Relaxed structures from a DFT study of an interstitial N2 molecule in amorphous In-Zn oxide (In:Zn = 1:3)

They can include metastable forms and reference structures, such as a clean host or a free molecule. Learned potentials proposed many of the starting structures, and made any amorphous part.

A periodic cell (In18N2O81Zn54), relaxed in r2SCAN:
155
Lattice="12.4634 0 0 0 12.4634 0 0 0 12.4634" pbc="T T T"
O 10.423 3.403 0.005
O 10.469 6.989 0.233
O 3.298 3.684 0.378
Zn 7.682 7.797 0.452
Zn 4.284 2.052 0.849
Zn 7.232 4.851 0.868
Zn 10.957 5.016 0.924
Zn 4.059 5.37 0.99
In 10.571 9.117 0.997
O 6.159 11.836 0.983
O 0.653 1.974 1.094
O 4.811 8.784 1.248
Zn 9.976 12.124 1.22
Zn 9.004 2.777 1.256
Zn 1.556 3.893 1.282
Zn 2.833 8.177 1.261
Zn 0.747 10.468 1.264
O 0.141 8.461 1.4
O 8.91 10.396 1.403
In 4.304 10.985 1.402
O 3.236 0.482 1.568
O 2.568 6.37 1.772
O 8.868 4.609 1.949
O 2.45 9.984 1.931
Zn 6.702 0.886 2.004
O 8.742 1.028 1.99
O 5.669 2.475 2.027
O 5.756 5.606 1.961
O 11.54 11.113 1.977
O 7.818 7.596 2.313
O 11.45 5.745 2.712
In 5.722 7.639 2.837
Zn 0.343 1.692 3.011
In 9.361 6.287 3.028
O 10.222 8.342 2.985
Zn 5.506 4.024 3.101
O 1.367 3.398 3.241
In 12.218 7.751 3.447
In 8.535 9.516 3.472
Zn 3.09 0.536 3.59
O 4.097 11.315 3.637
Zn 2.956 6.422 3.689
O 6.471 9.54 3.681
O 11.06 1.116 3.878
Zn 0.244 4.803 3.942
O 6.754 0.587 4.041
In 11.632 11.465 4.048
O 1.198 0.24 4.135
In 8.866 0.752 4.093
O 3.914 4.79 4.071
O 3.857 8.19 4.076
In 2.618 9.887 4.109
O 0.473 9.652 4.24
Zn 5.904 11.34 4.292
O 1.2 6.518 4.444
O 9.372 11.217 4.52
Zn 2.78 3.338 4.701
O 6.263 3.729 4.89
O 6.078 6.945 4.893
O 8.81 5.624 4.969
Zn 5.754 1.859 5.144
O 3.738 1.605 5.182
O 11.632 4.014 5.386
O 11.337 7.244 5.369
Zn 5.444 8.821 5.371
Zn 10.904 2.21 5.537
Zn 8.045 3.921 5.544
Zn 5.157 5.324 5.468
O 8.949 2.175 5.623
O 8.709 8.752 5.707
Zn 10.568 5.499 5.819
Zn 7.74 7.049 5.854
Zn 0.882 0.506 6.033
O 6.204 10.724 6.09
O 11.892 11.536 6.167
O 2.005 4.029 6.294
Zn 0.675 6.964 6.27
Zn 0.429 9.898 6.262
O 2.397 10.064 6.283
In 8.21 10.595 6.696
O 12.146 1.708 6.999
Zn 0.305 3.562 6.966
O 5.948 1.709 7.137
In 10.335 8.182 7.053
O 4.81 8.625 7.216
In 3.877 1.144 7.434
O 4.702 5.288 7.379
Zn 2.941 8.492 7.367
O 12.378 8.524 7.445
Zn 8.069 1.827 7.593
O 7.735 3.849 7.573
O 10.306 6.152 7.627
O 1.861 0.424 7.744
O 2.015 6.851 7.702
Zn 10.709 11.929 7.67
O 8.712 12.457 7.679
O 7.397 6.843 7.755
Zn 5.374 10.428 7.843
N 10.339 3.16 8.029
Zn 5.442 6.963 7.966
O 9.971 10.059 7.952
In 2.646 4.82 8.075
Zn 2.398 11.074 8.093
In 5.726 3.587 8.163
Zn 8.591 5.444 8.385
O 4.199 11.769 8.542
O 3.708 2.885 8.574
O 7.157 10.15 8.616
O 0.428 4.407 8.73
Zn 0.39 1.218 8.925
N 10.703 2.835 9.012
Zn 0.85 8.055 9.073
Zn 11.418 5.645 9.17
O 2.134 9.515 9.159
Zn 7.36 8.305 9.271
Zn 7.469 11.978 9.332
O 11.397 12.384 9.443
O 9.191 7.944 9.727
O 5.657 7.518 9.829
O 8.539 2.013 9.863
O 9.654 5.085 10.005
In 9.714 9.864 10.054
O 6.19 0.573 10.194
O 2.711 4.845 10.206
O 12.35 6.957 10.219
O 5.736 3.905 10.253
Zn 9.712 0.659 10.49
Zn 4.561 12.188 10.55
Zn 0.899 4.066 10.644
O 0.756 2.033 10.716
Zn 3.823 3.218 10.659
Zn 5.991 5.75 10.82
Zn 6.782 2.182 10.925
O 8.66 11.457 10.856
Zn 9.068 3.574 10.996
Zn 2.301 9.943 11.043
Zn 2.882 6.475 11.063
Zn 9.39 6.633 11.123
Zn 11.903 11.556 11.189
O 3.744 1.36 11.395
O 11.181 9.77 11.527
In 5.137 8.61 11.599
O 4.123 10.523 11.565
O 7.158 9.146 11.72
O 2.127 8.079 11.778
O 7.582 6.168 11.891
O 4.575 6.527 11.945
O 1.229 11.367 11.944
O 10.788 0.443 12.117
Zn 11.767 2.123 12.151
In 0.192 7.095 12.248
In 1.927 0.883 12.305
O 7.608 3.18 12.332
O 0.436 4.952 12.418
Zn 7.525 10.915 12.461

A periodic cell (In18N2O81Zn54), relaxed in HSE06:
155
Lattice="12.4634 0 0 0 12.4634 0 0 0 12.4634" pbc="T T T"
O 10.435 3.404 0.004
Zn 7.518 10.902 0
O 10.473 6.995 0.231
O 3.309 3.689 0.388
Zn 7.665 7.792 0.457
Zn 4.269 2.051 0.87
Zn 7.251 4.848 0.878
Zn 10.957 5.022 0.925
Zn 4.078 5.373 1.006
In 10.583 9.113 0.997
O 6.16 11.811 1.021
O 0.672 1.978 1.088
Zn 9.01 2.776 1.246
Zn 2.841 8.165 1.249
Zn 9.98 12.121 1.227
Zn 1.565 3.909 1.276
O 4.816 8.771 1.257
Zn 0.756 10.458 1.262
O 0.137 8.45 1.394
O 8.928 10.378 1.383
In 4.303 10.975 1.403
O 3.236 0.467 1.565
O 2.58 6.364 1.774
O 2.461 9.973 1.929
Zn 6.707 0.878 2.022
O 8.749 1.032 2.004
O 5.665 2.461 2.041
O 8.886 4.611 1.955
O 5.77 5.605 1.977
O 11.553 11.115 1.976
O 7.823 7.589 2.316
O 11.437 5.755 2.719
In 5.739 7.643 2.847
Zn 0.352 1.704 3.007
In 9.358 6.287 3.029
O 10.219 8.339 2.977
Zn 5.513 4.019 3.109
O 1.359 3.415 3.242
In 12.21 7.755 3.439
In 8.55 9.528 3.455
Zn 3.089 0.511 3.603
O 4.096 11.296 3.639
Zn 2.954 6.417 3.686
O 6.5 9.535 3.674
O 11.066 1.13 3.876
Zn 0.232 4.815 3.945
In 11.636 11.481 4.033
O 1.193 0.254 4.134
O 6.768 0.575 4.06
In 8.876 0.748 4.097
O 3.92 4.791 4.08
O 3.866 8.187 4.073
In 2.625 9.867 4.097
O 0.485 9.656 4.213
Zn 5.914 11.325 4.282
O 1.195 6.536 4.43
O 9.408 11.223 4.45
Zn 2.776 3.35 4.708
O 6.263 3.726 4.898
O 6.083 6.954 4.901
O 8.806 5.628 4.964
O 3.74 1.605 5.19
Zn 5.761 1.854 5.154
O 11.629 4.037 5.401
O 11.34 7.25 5.354
Zn 5.433 8.814 5.375
Zn 10.905 2.23 5.525
Zn 5.165 5.328 5.469
O 8.948 2.166 5.621
Zn 8.042 3.917 5.551
O 8.719 8.774 5.714
Zn 10.556 5.518 5.821
Zn 7.748 7.061 5.858
Zn 0.861 0.509 6.035
O 6.202 10.695 6.081
Zn 0.44 9.913 6.225
O 11.877 11.534 6.151
O 2.009 4.031 6.309
Zn 0.683 6.97 6.256
O 2.401 10.067 6.267
In 8.176 10.56 6.744
O 12.138 1.719 6.997
Zn 0.307 3.565 6.972
In 10.357 8.202 7.012
O 5.941 1.719 7.153
O 4.789 8.624 7.222
In 3.866 1.165 7.425
O 4.703 5.294 7.384
Zn 2.924 8.505 7.38
O 12.386 8.539 7.407
Zn 8.055 1.812 7.592
O 7.726 3.858 7.576
O 10.299 6.196 7.622
O 1.864 0.435 7.731
O 2.009 6.855 7.701
Zn 10.695 11.901 7.668
O 8.697 12.426 7.669
O 7.395 6.867 7.759
Zn 5.35 10.43 7.83
N 10.326 3.192 8.024
Zn 5.447 6.974 7.969
O 9.96 10.031 7.972
In 2.647 4.832 8.072
Zn 2.413 11.087 8.073
In 5.724 3.6 8.154
Zn 8.588 5.465 8.379
O 4.202 11.798 8.529
O 3.716 2.896 8.558
O 7.122 10.146 8.622
O 0.416 4.427 8.73
Zn 0.387 1.202 8.923
N 10.705 2.838 8.981
Zn 0.831 8.075 9.051
Zn 11.408 5.666 9.164
O 2.114 9.538 9.152
Zn 7.341 8.315 9.306
Zn 7.472 11.953 9.357
O 11.401 12.363 9.435
O 5.637 7.513 9.841
O 9.153 7.955 9.792
O 8.548 1.997 9.85
O 9.649 5.082 9.997
In 9.749 9.841 10.069
O 5.739 3.899 10.239
O 2.707 4.836 10.193
O 12.327 6.993 10.209
O 6.217 0.528 10.271
Zn 9.715 0.633 10.48
Zn 3.826 3.212 10.645
Zn 0.897 4.058 10.632
Zn 4.554 12.192 10.55
O 0.752 2.028 10.716
Zn 5.985 5.748 10.828
Zn 6.795 2.185 10.907
O 8.684 11.422 10.851
Zn 9.081 3.561 10.991
Zn 2.298 9.937 11.042
Zn 2.879 6.452 11.079
Zn 9.38 6.609 11.135
Zn 11.906 11.564 11.202
O 3.728 1.36 11.393
O 11.201 9.77 11.536
In 5.123 8.602 11.609
O 4.119 10.504 11.565
O 7.122 9.14 11.736
O 2.116 8.066 11.771
O 7.572 6.162 11.903
O 1.235 11.377 11.946
O 4.569 6.527 11.951
O 10.782 0.446 12.117
Zn 11.773 2.115 12.161
In 0.177 7.106 12.227
In 1.931 0.881 12.307
O 7.618 3.179 12.328
O 0.439 4.974 12.407
